Relaxed crystal structures

SrSb2O4 (C2/m), relaxed in r2SCAN+rVV10:
{"group": "C2/m", "cell": {"a": 19.352, "b": 4.166, "c": 6.3, "beta": 97.26}, "sites": [["Sr", "4i", 0.2437, 0, 0.2525], ["Sb", "4i", 0.0945, 0, 0.8561], ["Sb", "4i", 0.4131, 0, 0.7194], ["O", "4i", 0.0984, 0, 0.1821], ["O", "4i", 0.1937, 0, 0.8601], ["O", "4i", 0.3161, 0, 0.6058], ["O", "4i", 0.4048, 0, 0.0394]]}

BaSb2O4 (C2/m), relaxed in r2SCAN+rVV10:
{"group": "C2/m", "cell": {"a": 20.646, "b": 4.242, "c": 6.98, "beta": 108.48}, "sites": [["Ba", "4i", 0.2517, 0, 0.2507], ["Sb", "4i", 0.0897, 0, 0.814], ["Sb", "4i", 0.4088, 0, 0.8065], ["O", "4i", 0.0996, 0, 0.1132], ["O", "4i", 0.1847, 0, 0.8382], ["O", "4i", 0.3143, 0, 0.6468], ["O", "4i", 0.4002, 0, 0.0878]]}

SrAs2O4 (C2/m), relaxed in r2SCAN+rVV10:
{"group": "C2/m", "cell": {"a": 18.176, "b": 4.12, "c": 6.465, "beta": 100.39}, "sites": [["Sr", "4i", 0.2527, 0, 0.2512], ["As", "4i", 0.0925, 0, 0.8877], ["As", "4i", 0.407, 0, 0.751], ["O", "4i", 0.102, 0, 0.1744], ["O", "4i", 0.1858, 0, 0.8633], ["O", "4i", 0.3141, 0, 0.6261], ["O", "4i", 0.4007, 0, 0.0305]]}
